Relaxed point defects in OHoI (P4/nmm)

Each is one defect in a periodic cell, named by the atoms that it adds and removes. Nearby atoms may have rearranged, and its site needn't be the most stable one. Unless it was free, the lattice is the bulk crystal's, which may come from another functional.

One I vacancy (Ho16I15O16, charge -1), relaxed in r2SCAN+rVV10:
47
Lattice="-7.7742 -7.7742 0 7.7742 -7.7742 0 0 -7.7742 9.1736" pbc="T T T"
O 0.975 -8.79 0.094
O -1.006 -6.804 0.087
O 2.96 -6.804 0.084
O 0.975 -4.819 0.092
Ho 0.975 -14.579 1.014
Ho -2.913 -10.694 1.044
Ho 4.864 -10.69 1.045
Ho 0.974 -6.803 1.039
Ho 0.973 -10.722 1.081
Ho -2.941 -6.805 1.076
Ho 4.888 -6.805 1.077
Ho 0.972 -2.888 1.082
I -0.937 -16.498 2.956
I -0.946 -12.659 2.954
I 2.902 -12.659 2.962
I -4.822 -12.606 2.995
I -0.986 -8.769 2.987
I 2.939 -8.774 2.986
I -4.878 -8.708 2.954
I -0.993 -4.846 2.992
I 0.98 -6.802 6.15
I 0.971 -18.313 6.194
I -2.76 -14.571 6.186
I 4.736 -14.572 6.195
I 0.961 -10.837 6.176
I -2.928 -10.697 6.203
I 4.844 -10.697 6.204
Ho -0.986 -20.39 8.064
Ho -4.837 -16.543 8.066
Ho -0.906 -16.463 8.1
Ho 2.855 -16.464 8.099
Ho -0.904 -12.694 8.098
Ho 2.855 -12.692 8.098
Ho -4.837 -12.614 8.067
Ho -0.985 -8.767 8.063
O 0.975 -20.412 9.115
O -4.856 -14.578 9.114
O 6.808 -14.578 9.118
O 0.975 -8.747 9.115
O -0.966 -18.469 9.158
O 2.916 -18.469 9.16
O -2.915 -16.522 9.158
O 4.866 -16.518 9.156
O -2.914 -12.637 9.157
O 4.866 -12.641 9.157
O -0.965 -10.688 9.156
O 2.914 -10.687 9.159

One Ho vacancy (Ho15I16O16, charge -3), relaxed in r2SCAN+rVV10:
47
Lattice="-7.7742 -7.7742 0 7.7742 -7.7742 0 0 -7.7742 9.1736" pbc="T T T"
O -2.936 -12.612 0.023
O -4.837 -10.709 0.025
O -0.994 -10.67 0.022
O 2.938 -10.669 0.024
O -2.894 -8.768 0.025
O 0.972 -8.752 0.009
O 4.838 -8.767 0.023
O -0.976 -6.802 0.01
O 2.921 -6.802 0.009
O 0.972 -4.854 0.01
O -2.894 -4.837 0.025
O -0.993 -2.934 0.023
Ho 0.971 -10.758 1.072
Ho -2.916 -10.69 1.111
Ho 4.859 -10.688 1.111
Ho -2.981 -6.802 1.074
Ho 0.972 -6.802 1.074
Ho 4.926 -6.802 1.072
Ho 0.971 -2.847 1.073
I -1.022 -16.567 2.943
I -1.024 -12.579 2.943
I 2.975 -12.578 2.946
I -4.799 -8.798 2.945
I -4.878 -12.656 2.989
I -0.941 -8.717 2.991
I 2.895 -8.72 2.987
I -0.946 -4.883 2.99
I 0.956 -18.405 6.154
I -2.848 -14.577 6.154
I 0.976 -14.582 6.219
I 4.797 -14.578 6.152
I 0.957 -10.752 6.156
I -2.929 -10.692 6.213
I 4.844 -10.684 6.211
I 0.978 -6.807 6.172
Ho -0.929 -20.45 8.144
Ho -4.899 -16.477 8.146
Ho -0.984 -16.533 8.126
Ho 2.929 -16.533 8.126
Ho -4.9 -12.676 8.146
Ho -0.983 -12.62 8.127
Ho 2.929 -12.619 8.126
Ho -0.93 -8.703 8.144
O 0.972 -20.25 9.037
O -4.698 -14.576 9.039
O 6.645 -14.576 9.038
O 0.972 -8.904 9.035

One interstitial O atom (Ho16I16O17, charge -2), relaxed in r2SCAN+rVV10:
49
Lattice="-7.7742 -7.7742 0 7.7742 -7.7742 0 0 -7.7742 9.1736" pbc="T T T"
O 1.044 -12.608 0.028
O -2.99 -8.778 0.022
O -0.969 -10.69 0.087
Ho 4.844 -10.678 1.046
Ho 0.947 -6.787 1.043
Ho 4.877 -6.823 1.042
Ho 1.205 -14.6 1.093
Ho -2.966 -10.708 1.118
Ho 1.018 -10.679 1.126
Ho -3.153 -6.787 1.085
Ho 0.979 -2.931 1.052
O -4.859 -6.792 2.182
I -1.176 -16.529 2.951
I -4.555 -12.837 2.964
I -0.725 -12.654 2.98
I -1.212 -8.737 2.973
I 2.618 -8.535 2.959
I -0.767 -4.864 2.959
I 3.226 -11.932 3.273
I -5.171 -9.436 3.256
I -2.845 -14.584 6.138
I 0.898 -6.795 6.139
I 0.997 -14.598 6.161
I 4.83 -14.56 6.16
I -2.915 -10.694 6.192
I 0.95 -10.684 6.193
I 0.903 -18.496 6.267
I 4.91 -10.668 6.274
Ho -4.857 -16.577 8.004
Ho -4.867 -12.584 8.007
Ho 2.894 -16.504 8.069
Ho -1.002 -12.66 8.104
Ho 2.932 -12.654 8.07
Ho -0.944 -8.725 8.105
Ho -0.926 -20.409 8.176
Ho -1.015 -16.521 8.173
O -4.861 -14.582 8.774
O 2.91 -18.419 9.146
O 4.845 -16.517 9.124
O -0.969 -14.571 9.145
O 2.914 -14.578 9.13
O 6.798 -14.588 9.147
O -2.962 -12.604 9.148
O 0.98 -12.641 9.125
O 2.914 -10.739 9.148
O 1.013 -8.782 9.147
O 0.96 -16.519 9.167
O 4.868 -12.64 9.168
O -0.971 -10.695 9.151

One interstitial O atom (Ho16I16O17, charge -1, atomic moments summing to 0.8 μB), loosely relaxed in r2SCAN+rVV10:
49
Lattice="-7.7742 -7.7742 0 7.7742 -7.7742 0 0 -7.7742 9.1736" pbc="T T T"
O 1.024 -12.619 0.021
O -0.971 -10.689 0.01
O -6.754 -8.767 0.014
O -2.971 -8.768 0.016
O -2.968 -4.844 0.013
O -0.972 -2.92 0
Ho 1.156 -14.582 1.105
Ho -2.934 -10.719 1.07
Ho 0.984 -10.667 1.075
Ho 4.844 -10.666 1.062
Ho -3.103 -6.804 1.1
Ho 0.948 -6.804 1.057
Ho 4.878 -6.806 1.056
Ho 0.982 -2.943 1.065
O 2.916 -14.563 2.388
I -0.976 -16.518 2.948
I -4.834 -12.795 2.943
I -0.928 -12.649 2.95
I -1.012 -8.735 2.949
I 2.887 -8.583 2.947
I -0.967 -4.869 2.95
I 2.943 -12.082 3.121
I -4.884 -9.296 3.112
I 0.925 -18.488 6.233
I -2.877 -14.58 6.163
I 0.994 -14.579 6.156
I 4.835 -14.582 6.156
I -2.898 -10.713 6.228
I 0.928 -10.669 6.23
I 4.883 -10.669 6.237
I 0.928 -6.805 6.169
Ho -4.86 -16.566 8.024
Ho -4.862 -12.592 8.025
Ho -0.937 -20.426 8.13
Ho -1.006 -16.504 8.129
Ho 2.913 -16.5 8.068
Ho -1.006 -12.658 8.122
Ho 2.917 -12.658 8.067
Ho -0.937 -8.729 8.123
O -4.86 -14.581 8.91
O 2.913 -18.423 9.139
O 0.964 -16.509 9.147
O 4.862 -16.509 9.144
O 2.915 -14.579 9.142
O 0.966 -12.65 9.142
O 4.864 -12.65 9.148
O 2.914 -10.735 9.137
O -0.957 -22.353 9.166
O -0.987 -14.578 9.165

One interstitial I atom (Ho16I17O16, charge +1), loosely relaxed in r2SCAN+rVV10:
49
Lattice="-7.7742 -7.7742 0 7.7742 -7.7742 0 0 -7.7742 9.1736" pbc="T T T"
O -0.982 -14.575 0.029
O 0.973 -12.646 0.011
O -4.859 -10.669 0.014
O -0.968 -10.706 0.02
O 2.915 -10.706 0.013
O 0.978 -8.764 0.013
O -6.802 -8.731 0.01
O -4.851 -6.801 0.033
O -0.95 -6.8 0.004
O 0.978 -4.837 0.011
O -0.969 -2.895 0.02
O -2.915 -12.629 0.061
O -2.925 -8.74 0.052
O 4.859 -8.747 0.061
O -2.925 -4.863 0.052
Ho 0.972 -14.576 1.092
Ho -2.919 -10.685 1.125
Ho 0.976 -10.701 1.098
Ho 4.855 -10.691 1.125
Ho -2.91 -6.801 1.123
Ho 0.978 -6.8 1.097
Ho 4.846 -6.801 1.126
Ho 0.975 -2.9 1.097
I -1.011 -16.537 2.918
I -1.014 -12.614 2.916
I 2.968 -12.606 2.925
I -4.802 -8.773 2.926
I -4.852 -12.651 2.963
I -0.968 -8.732 2.962
I 2.925 -8.721 2.966
I -0.964 -4.873 2.961
I 0.958 -16.045 5.857
I 0.961 -13.148 5.853
I 0.965 -19.086 6.02
I 0.969 -10.092 6.037
I -2.853 -14.573 6.224
I 4.789 -14.575 6.22
I -2.919 -10.689 6.226
I 4.86 -10.69 6.227
I 0.967 -6.808 6.159
Ho -0.994 -20.424 8.143
Ho -4.834 -16.501 8.132
Ho -4.833 -12.651 8.133
Ho -0.994 -8.727 8.142
Ho -1.009 -16.54 8.189
Ho 2.964 -16.538 8.167
Ho -1.01 -12.609 8.186
Ho 2.964 -12.61 8.167
O 2.902 -14.574 9.163

One interstitial I atom (Ho16I17O16, charge -1), loosely relaxed in r2SCAN+rVV10:
49
Lattice="-7.7742 -7.7742 0 7.7742 -7.7742 0 0 -7.7742 9.1736" pbc="T T T"
O 0.976 -8.782 0.08
O -0.997 -6.807 0.072
O 2.959 -6.807 0.1
O 0.975 -4.828 0.089
Ho 0.989 -14.577 0.914
Ho -2.912 -10.684 1.002
Ho 4.853 -10.706 1.005
Ho 0.968 -10.708 1.095
Ho -2.924 -6.808 1.087
Ho 0.974 -6.807 1.135
Ho 4.879 -6.808 1.122
Ho 0.968 -2.905 1.106
I 3.208 -12.358 2.893
I -1.297 -12.278 2.922
I 6.454 -9.124 2.931
I -4.551 -9.045 2.9
I -4.934 -12.701 2.979
I -0.903 -8.672 2.964
I 2.837 -8.695 2.974
I -0.909 -4.947 2.972
I 0.898 -14.613 3.722
I -2.822 -14.581 6.149
I 0.955 -18.396 6.151
I 4.811 -14.582 6.174
I 0.955 -10.765 6.159
I -2.933 -10.681 6.212
I 4.836 -10.711 6.21
I 0.98 -6.811 6.179
I 1.015 -14.573 6.765
Ho -4.844 -16.542 8.043
Ho -4.841 -12.623 8.038
Ho -0.985 -20.401 8.055
Ho -0.953 -16.513 8.133
Ho -0.953 -12.646 8.14
Ho -0.985 -8.764 8.061
Ho 2.917 -16.515 8.153
Ho 2.916 -12.644 8.159
O 0.974 -20.388 9.111
O -0.95 -18.469 9.121
O 2.896 -18.478 9.127
O -2.916 -16.506 9.115
O 4.868 -16.506 9.146
O -4.827 -14.582 9.1
O 6.788 -14.582 9.139
O -2.917 -12.658 9.117
O 4.87 -12.658 9.144
O -0.953 -10.692 9.133
O 2.897 -10.684 9.136
O 0.974 -8.772 9.124

One interstitial I atom (Ho16I17O16, charge -2, atomic moments summing to 0.6 μB), loosely relaxed in r2SCAN+rVV10:
49
Lattice="-7.7742 -7.7742 0 7.7742 -7.7742 0 0 -7.7742 9.1736" pbc="T T T"
O 0.974 -8.78 0.075
O -0.993 -6.807 0.056
O 2.961 -6.807 0.098
O 0.974 -4.831 0.084
Ho 0.998 -14.578 0.877
Ho -2.911 -10.68 0.988
Ho 4.855 -10.71 0.988
Ho 0.97 -10.705 1.083
Ho -2.917 -6.809 1.069
Ho 0.975 -6.808 1.119
Ho 4.881 -6.809 1.114
Ho 0.971 -2.908 1.096
I 3.218 -12.357 2.901
I -1.322 -12.248 2.939
I -4.549 -9.036 2.918
I -4.939 -12.709 2.985
I 6.447 -9.141 2.957
I -0.891 -8.661 2.965
I 2.817 -8.686 2.984
I -0.903 -4.968 2.971
I 0.862 -14.618 3.712
I 0.955 -18.398 6.163
I -2.829 -14.583 6.152
I 4.805 -14.584 6.188
I 0.956 -10.756 6.172
I -2.93 -10.68 6.235
I 4.841 -10.716 6.235
I 0.966 -6.808 6.204
I 1.019 -14.574 6.763
Ho -4.84 -16.545 8.033
Ho -4.839 -12.62 8.027
Ho -0.984 -20.401 8.053
Ho -0.951 -16.516 8.123
Ho 2.924 -16.515 8.15
Ho -0.951 -12.643 8.13
Ho -0.983 -8.764 8.059
Ho 2.923 -12.644 8.156
O 0.976 -20.383 9.114
O -0.947 -18.466 9.123
O 2.897 -18.478 9.127
O -2.915 -16.505 9.116
O -4.816 -14.582 9.089
O 6.786 -14.582 9.142
O -2.916 -12.661 9.117
O -0.948 -10.694 9.134
O 2.897 -10.683 9.138
O 0.976 -8.779 9.126
O 4.869 -16.505 9.154
O 4.87 -12.66 9.155

One interstitial Ho atom (Ho17I16O16, charge +3), loosely relaxed in r2SCAN+rVV10:
49
Lattice="-7.7742 -7.7742 0 7.7742 -7.7742 0 0 -7.7742 9.1736" pbc="T T T"
O -2.891 -12.626 0.005
O -4.847 -10.667 0.013
O -0.981 -10.715 0.002
O 2.924 -10.714 0.003
O -2.938 -8.761 0.009
O 4.879 -8.759 0.005
O 0.971 -8.748 0.013
O -0.974 -6.803 0.017
O 2.914 -6.803 0.015
O -2.942 -4.85 0.011
O 0.971 -4.859 0.02
O -0.984 -2.892 0.015
Ho 0.967 -14.565 0.712
Ho 0.97 -10.667 1.035
Ho -2.892 -6.806 1.04
Ho 4.833 -6.805 1.036
Ho 0.971 -2.941 1.042
Ho -2.911 -10.695 1.061
Ho 4.852 -10.691 1.062
Ho 0.97 -6.805 1.125
I -0.969 -16.547 2.998
I -0.935 -12.691 2.997
I 2.885 -12.682 2.992
I -4.812 -12.616 2.981
I -4.842 -8.771 2.991
I -0.999 -8.804 2.98
I 2.957 -8.804 2.976
I -1.013 -4.849 2.984
Ho 0.988 -14.657 3.997
I 0.976 -18.338 6.148
I 0.961 -6.786 6.138
I -2.835 -14.586 6.165
I 4.75 -14.587 6.158
I 0.976 -10.765 6.167
I -2.908 -10.702 6.182
I 4.858 -10.693 6.183
I 0.955 -14.54 6.7
Ho -1.004 -20.379 7.99
Ho -4.831 -16.551 8.002
Ho -4.826 -12.606 7.994
Ho -0.998 -8.778 7.999
Ho -1.014 -16.559 8.136
Ho 2.954 -16.559 8.135
Ho -1.017 -12.587 8.143
Ho 2.956 -12.589 8.141
O 0.97 -20.363 9.044
O -4.818 -14.577 9.059
O 6.758 -14.577 9.053
O 0.97 -8.787 9.067

One interstitial Ho atom (Ho17I16O16, charge +2, atomic moments summing to 0.8 μB), loosely relaxed in r2SCAN+rVV10:
49
Lattice="-7.7742 -7.7742 0 7.7742 -7.7742 0 0 -7.7742 9.1736" pbc="T T T"
O -4.85 -10.667 0.03
O -2.929 -8.753 0.014
O -0.997 -6.782 0.032
O -2.965 -4.838 0.048
O 0.953 -4.825 0.043
O -0.996 -2.867 0.058
Ho 0.922 -14.506 0.781
Ho -2.875 -10.718 1.028
Ho 0.958 -10.668 1.017
Ho 4.832 -6.79 1.034
Ho 4.816 -10.663 1.081
Ho -2.918 -6.8 1.072
Ho 0.959 -6.791 1.108
Ho 0.97 -2.911 1.081
I -1.025 -16.629 3.02
I -0.877 -12.798 2.997
I -4.828 -12.709 2.972
I 2.886 -12.727 3.03
I -4.5 -9.027 3.044
I -0.857 -8.827 2.968
I 2.966 -8.818 2.966
I -1.006 -4.896 2.989
Ho 1.27 -15.104 3.95
I 1.024 -18.147 6.049
I 4.646 -14.625 6.118
I 0.893 -6.695 6.144
I -2.963 -14.62 6.186
I -2.855 -10.749 6.202
I 4.878 -10.717 6.179
I 1.014 -10.612 6.196
I 0.786 -14.321 6.563
Ho -1.018 -20.378 7.971
Ho -4.828 -12.614 8.019
Ho -0.995 -8.766 8.036
Ho -4.851 -16.528 8.057
Ho -1.014 -16.503 8.111
Ho 2.92 -16.514 8.111
Ho 2.911 -12.579 8.127
Ho -1.04 -12.556 8.191
O 0.956 -20.317 8.999
O 6.723 -14.561 9.032
O -0.972 -18.468 9.116
O 2.91 -18.463 9.148
O -4.835 -14.563 9.11
O 4.866 -12.629 9.137
O 0.96 -8.76 9.13
O 0.958 -16.501 9.155
O 4.853 -16.517 9.166
O 2.895 -14.557 9.167

O in place of one I atom (Ho16I15O17, charge -1), loosely relaxed in r2SCAN+rVV10:
48
Lattice="-7.7742 -7.7742 0 7.7742 -7.7742 0 0 -7.7742 9.1736" pbc="T T T"
O -1.002 -6.856 0.101
O 2.952 -6.857 0.099
O 0.976 -4.801 0.302
Ho 0.975 -14.559 0.964
Ho -2.96 -10.741 0.988
Ho 0.974 -10.726 1.021
Ho 4.91 -10.74 0.99
Ho -2.941 -6.806 1.05
Ho 0.976 -6.847 1.073
Ho 4.89 -6.805 1.05
Ho 0.973 -2.851 1.118
I -0.951 -16.481 2.93
I -0.926 -12.66 2.914
I 2.876 -12.657 2.91
I -4.863 -8.708 2.926
I -4.798 -12.62 3.009
I -0.981 -8.793 2.957
I 2.944 -8.79 2.963
I -1.034 -4.85 3.008
I 0.974 -18.155 6.125
I 0.968 -10.705 6.136
I 0.973 -6.715 6.128
I -2.706 -14.606 6.153
I 4.649 -14.62 6.156
I -2.905 -10.725 6.175
I 4.846 -10.718 6.179
O 0.97 -14.058 7.436
Ho -1.024 -20.403 8.027
Ho -4.851 -16.569 8.04
Ho -4.799 -12.63 8.03
Ho -0.971 -8.793 8.04
Ho -0.948 -16.488 8.098
Ho 2.903 -16.493 8.098
Ho -0.719 -12.802 8.05
Ho 2.672 -12.8 8.051
O 0.974 -20.4 9.054
O -0.979 -18.476 9.116
O 2.93 -18.476 9.116
O -2.93 -16.54 9.128
O 4.881 -16.538 9.13
O -4.853 -14.582 9.076
O 6.804 -14.581 9.076
O -2.895 -12.67 9.119
O 4.843 -12.671 9.115
O -0.926 -10.696 9.128
O 2.875 -10.697 9.128
O 0.975 -8.728 9.097
O 0.976 -16.563 9.172

O in place of one Ho atom (Ho15I16O17, charge +1), loosely relaxed in r2SCAN+rVV10:
48
Lattice="-7.7742 -7.7742 0 7.7742 -7.7742 0 0 -7.7742 9.1736" pbc="T T T"
O -1.002 -10.667 0.013
O 2.941 -10.659 0.035
O -2.9 -8.773 0.014
O 0.966 -8.753 0.026
O -0.977 -6.811 0.036
O 4.899 -4.922 0.018
O -2.883 -4.84 0.032
O 2.852 -2.872 0.019
O 2.923 -6.811 0.058
O 0.965 -4.861 0.051
O 0.429 -15.106 0.553
Ho 0.97 -10.756 1.077
Ho -2.919 -10.696 1.068
Ho 4.861 -10.696 1.076
Ho -2.963 -6.803 1.085
Ho 0.958 -6.827 1.095
Ho 4.858 -6.839 1.108
Ho 0.938 -2.92 1.119
I -0.992 -16.618 3.019
I -4.844 -12.654 3.026
I -0.973 -12.64 2.974
I 2.94 -12.561 3.019
I -4.879 -8.809 2.995
I 2.935 -8.673 3.04
I -0.95 -4.883 3.045
I -0.963 -8.729 3.051
I 1 -6.764 6.15
I 0.933 -18.366 6.155
I -2.824 -14.613 6.167
I 4.887 -14.58 6.215
I 1.025 -14.524 6.192
I -2.998 -10.749 6.168
I 4.784 -10.729 6.217
I 0.945 -10.646 6.211
Ho -1.112 -8.886 7.905
Ho -0.893 -20.344 8.077
Ho -0.976 -16.52 8.115
Ho 2.883 -16.534 8.118
Ho -4.805 -16.426 8.094
Ho -0.982 -12.67 8.118
Ho 2.914 -12.632 8.149
Ho -4.907 -12.689 8.163
O 0.952 -20.242 9.032
O 4.869 -16.509 9.145
O 6.917 -14.718 9.083
O -4.701 -14.593 9.074
O -0.957 -10.687 9.14
O 0.823 -8.623 9.089

O in place of one Ho atom (Ho15I16O17, charge -1), loosely relaxed in r2SCAN+rVV10:
48
Lattice="-7.7742 -7.7742 0 7.7742 -7.7742 0 0 -7.7742 9.1736" pbc="T T T"
O -2.945 -12.609 0.022
O -4.835 -10.715 0.022
O -0.914 -10.739 0.031
O 4.812 -8.78 0.034
O -2.969 -8.688 0.031
O 2.91 -6.8 0.036
O 0.971 -4.859 0.035
O -1.006 -2.957 0.035
O 0.969 -8.757 0.063
O -0.988 -6.801 0.065
O 1.452 -14.09 0.496
Ho -2.921 -10.694 1.123
Ho 4.853 -10.69 1.119
Ho 0.979 -6.789 1.128
Ho 4.907 -6.81 1.105
Ho 0.962 -2.861 1.104
Ho 0.998 -10.697 1.158
Ho -2.928 -6.773 1.157
I -0.959 -12.615 2.939
I -4.841 -8.744 2.931
I -1.034 -16.577 2.965
I -4.87 -12.652 2.997
I 2.996 -12.563 2.969
I -0.975 -8.739 2.974
I 2.848 -8.728 2.988
I -0.948 -4.905 3
I 0.996 -18.504 6.221
I 0.863 -14.66 6.225
I -2.999 -14.57 6.226
I 4.725 -14.545 6.164
I 1.024 -10.792 6.174
I 4.924 -10.653 6.248
I -2.836 -10.644 6.189
I 0.891 -6.855 6.186
Ho -4.726 -12.499 7.924
Ho -1.043 -20.494 8.1
Ho -4.948 -16.59 8.1
Ho 2.911 -16.492 8.133
Ho -0.947 -12.636 8.134
Ho 2.908 -12.638 8.129
Ho -0.983 -16.527 8.176
Ho -0.941 -8.711 8.168
O 6.616 -14.57 9.044
O 0.975 -8.924 9.045
O 1.111 -20.529 9.096
O -4.99 -14.435 9.097
O 2.89 -18.476 9.152
O -2.932 -12.656 9.152

O in place of one Ho atom (Ho15I16O17, charge -5), relaxed in r2SCAN+rVV10:
48
Lattice="-7.7742 -7.7742 0 7.7742 -7.7742 0 0 -7.7742 9.1736" pbc="T T T"
Ho -2.952 -6.839 0.945
Ho 1.009 -6.838 0.933
Ho 1.007 -2.879 0.941
Ho 1 -10.797 0.966
Ho -2.87 -10.736 0.987
Ho 4.891 -10.721 0.987
Ho 4.963 -6.83 0.958
I -1.014 -12.598 2.825
I -4.774 -8.833 2.83
I -0.983 -16.597 2.867
I -4.851 -12.688 2.894
I 2.992 -12.609 2.876
I -0.902 -8.758 2.899
I 2.926 -8.739 2.864
I -0.903 -4.919 2.855
I -3.025 -14.829 6.047
I 4.896 -14.554 6.049
I 1.264 -10.563 6.039
I 0.987 -18.524 6.052
I 1.189 -14.813 6.112
O -0.874 -12.682 6.061
I 4.999 -10.809 6.111
I -3.027 -10.564 6.13
I 0.942 -6.778 6.073
Ho -0.882 -20.492 8.044
Ho -0.943 -16.556 7.996
Ho 2.967 -16.571 8.006
Ho -4.854 -16.523 8.024
Ho -4.851 -12.716 8.034
Ho -0.948 -12.659 7.989
Ho 2.951 -12.655 7.989
Ho -0.889 -8.756 8.03
O 1.019 -20.295 8.95
O 6.686 -14.622 8.939
O 1.012 -8.916 8.949
O -4.688 -14.617 8.95
O -0.95 -18.475 9.082
O 2.959 -18.478 9.107
O -2.857 -16.59 9.09
O 1.006 -16.578 9.085
O 4.874 -16.562 9.103
O -0.942 -14.674 9.097
O 2.969 -14.607 9.076
O 1.065 -12.66 9.089
O 4.87 -12.651 9.073
O -2.93 -12.646 9.127
O -0.96 -10.68 9.123
O 2.987 -10.748 9.089

O in place of one Ho atom (Ho15I16O17, charge -2, atomic moments summing to 0.8 μB), loosely relaxed in r2SCAN+rVV10:
48
Lattice="-7.7742 -7.7742 0 7.7742 -7.7742 0 0 -7.7742 9.1736" pbc="T T T"
O 2.873 -10.726 0.049
O 4.8 -4.872 0.042
Ho 0.877 -10.71 1.038
Ho 4.87 -6.885 1.044
Ho -3.003 -6.768 1.029
Ho 0.929 -6.833 1.028
Ho 0.925 -2.87 1.009
Ho 4.836 -10.795 1.061
Ho -2.979 -10.675 1.064
O 3.849 -12.705 2.247
I -1.07 -16.64 2.899
I -4.862 -8.742 2.901
I -4.851 -12.66 2.994
I -1.112 -12.675 3.04
I -1.006 -8.772 2.971
I 2.849 -8.828 2.98
I -0.848 -4.927 3.006
I 2.213 -12.663 3.291
I -2.92 -14.627 6.105
I 4.713 -14.574 6.106
I 0.93 -10.832 6.073
I 0.899 -6.851 6.139
I 0.911 -18.464 6.155
I 0.894 -14.68 6.194
I -2.973 -10.7 6.156
I 4.797 -10.725 6.166
Ho -0.995 -12.662 8.031
Ho -0.973 -20.488 8.14
Ho 2.89 -16.592 8.096
Ho -4.938 -16.468 8.103
Ho -1.048 -16.546 8.069
Ho -4.979 -12.696 8.115
Ho 2.911 -12.657 8.106
Ho -0.999 -8.749 8.081
O 0.918 -8.949 8.948
O -4.761 -14.579 9.039
O 6.58 -14.63 9.002
O -2.908 -12.644 9.039
O 0.908 -20.284 9.106
O 0.918 -16.546 9.131
O -0.999 -14.597 9.137
O 0.952 -12.665 9.146
O -1.025 -10.763 9.134
O -1.058 -18.46 9.163
O 4.789 -16.607 9.158
O -2.942 -16.545 9.153
O 2.881 -14.626 9.153
O 2.902 -10.725 9.154

O in place of one Ho atom (Ho15I16O17, charge -4, atomic moments summing to 0.8 μB), loosely relaxed in r2SCAN+rVV10:
48
Lattice="-7.7742 -7.7742 0 7.7742 -7.7742 0 0 -7.7742 9.1736" pbc="T T T"
O -2.866 -8.732 0.041
O -0.955 -6.774 0.004
O -2.866 -4.784 0.002
O 0.999 -4.838 0.019
O -4.813 -10.683 0.055
Ho 1.007 -10.725 1.032
Ho 4.898 -10.496 1.02
Ho 4.955 -6.881 0.974
Ho -2.877 -10.689 1.105
Ho 1.005 -6.785 1.057
Ho -2.945 -6.734 1.072
Ho 0.991 -2.842 1.129
O 6.108 -8.686 1.519
I -1.033 -12.653 2.894
I 2.964 -12.481 2.899
I -4.923 -12.635 2.981
I -4.506 -8.752 2.983
I -0.775 -8.77 2.997
I 3.042 -8.66 2.986
I -0.982 -4.92 2.976
I -0.426 -16.714 3.542
I 4.738 -14.455 6.046
I 1.092 -18.457 6.141
I -2.798 -10.722 6.132
I -2.861 -14.564 6.155
I 0.93 -14.507 6.198
I 1.083 -10.716 6.182
I 4.93 -10.615 6.208
I 0.989 -6.817 6.173
Ho 2.852 -16.491 7.961
Ho -0.925 -20.374 8.066
Ho -0.988 -16.489 8.116
Ho -4.858 -12.627 8.134
Ho -0.96 -12.592 8.111
Ho 2.951 -12.587 8.123
Ho -4.876 -16.449 8.188
Ho -0.865 -8.67 8.267
O 4.749 -16.512 8.809
O 6.65 -14.475 8.901
O 0.986 -20.212 8.992
O -4.667 -14.531 9.048
O 2.931 -18.382 9.134
O 0.965 -16.49 9.147
O 2.906 -14.561 9.124
O -2.919 -20.34 9.156
O -0.97 -18.403 9.172
O -0.917 -10.735 9.168
O 1.047 -8.859 9.161

I in place of one O atom (Ho16I17O15, charge +1), relaxed in r2SCAN+rVV10:
48
Lattice="-7.7742 -7.7742 0 7.7742 -7.7742 0 0 -7.7742 9.1736" pbc="T T T"
O 0.889 -12.592 0.031
O 4.843 -8.742 0.001
O -0.905 -6.806 0.032
O 4.845 -4.871 0.004
O 0.911 -1.03 0.005
O 6.727 -6.807 0.056
Ho -2.915 -10.684 1.067
Ho 0.97 -10.699 1.068
Ho 4.859 -10.698 1.067
Ho 1.034 -6.807 1.101
Ho 4.786 -6.807 1.11
Ho 0.971 -2.909 1.068
Ho 0.552 -14.562 1.405
Ho -2.514 -6.792 1.368
I -4.862 -12.644 2.97
I 2.924 -12.587 3.019
I -4.849 -8.794 3.013
I -0.904 -8.79 3.043
I 2.912 -8.739 2.971
I -0.9 -4.813 3.049
I -1.047 -16.573 3.06
I -1.047 -12.577 3.071
I 0.93 -18.405 6.114
I -2.88 -14.57 6.147
I 0.93 -10.759 6.119
I 4.912 -10.769 6.111
I -2.858 -10.614 6.105
I 0.975 -14.579 6.195
I 4.839 -14.579 6.2
I 0.909 -6.801 6.16
Ho -4.837 -16.926 7.782
Ho -4.827 -12.231 7.761
Ho -0.97 -20.412 8.108
Ho -0.971 -16.528 8.093
Ho 2.917 -16.46 8.062
Ho 2.918 -12.698 8.064
Ho -0.964 -12.631 8.094
Ho -0.965 -8.746 8.108
O 2.915 -18.413 9.115
O -2.867 -16.584 9.147
O 2.916 -10.755 9.124
O -0.972 -18.461 9.171
O 0.985 -16.515 9.167
I -4.881 -14.571 9.172
O 2.914 -14.58 9.168
O -2.852 -12.581 9.163
O 0.983 -12.646 9.17
O -0.972 -10.693 9.171

I in place of one O atom (Ho16I17O15, charge +2, atomic moments summing to 0.6 μB), relaxed in r2SCAN+rVV10:
48
Lattice="-7.7742 -7.7742 0 7.7742 -7.7742 0 0 -7.7742 9.1736" pbc="T T T"
Ho -2.895 -10.719 0.949
Ho 0.799 -14.574 0.986
Ho 0.945 -10.661 0.964
Ho 4.878 -10.66 0.95
Ho -2.757 -6.8 0.954
Ho 0.976 -6.803 0.983
Ho 4.852 -6.802 0.974
Ho 0.945 -2.944 0.964
I -0.935 -16.525 2.883
I -0.939 -12.638 2.881
I -1.01 -8.753 2.878
I -1.008 -4.862 2.879
I -4.857 -12.935 2.998
I 2.917 -8.487 2.985
I 2.936 -14.608 3.194
I 2.926 -11.638 3.187
I -4.849 -9.788 3.199
I 0.934 -18.5 6.159
I -2.969 -14.575 6.205
I 0.897 -14.574 6.167
I 4.922 -14.577 6.179
I -2.889 -10.715 6.161
I 4.882 -10.655 6.159
I 0.934 -10.649 6.159
I 1.019 -6.798 6.194
Ho -4.863 -16.626 7.947
Ho -4.863 -12.525 7.946
Ho -0.969 -20.401 7.982
Ho -0.968 -16.521 7.984
Ho 2.914 -16.497 7.994
Ho 2.913 -12.654 7.993
Ho -0.967 -12.628 7.983
Ho -0.968 -8.749 7.983
O 6.772 -14.575 9.039
O 1.038 -20.441 9.128
O -0.968 -18.458 9.059
O 2.911 -18.426 9.08
O -6.735 -16.485 9.132
O -2.989 -16.488 9.117
O 0.968 -16.51 9.073
O 4.862 -16.51 9.075
O -0.931 -14.575 9.051
O 2.914 -14.576 9.08
O -2.987 -12.663 9.114
O 0.969 -12.643 9.074
O 4.861 -12.642 9.075
O -0.967 -10.692 9.059
O 2.911 -10.725 9.081
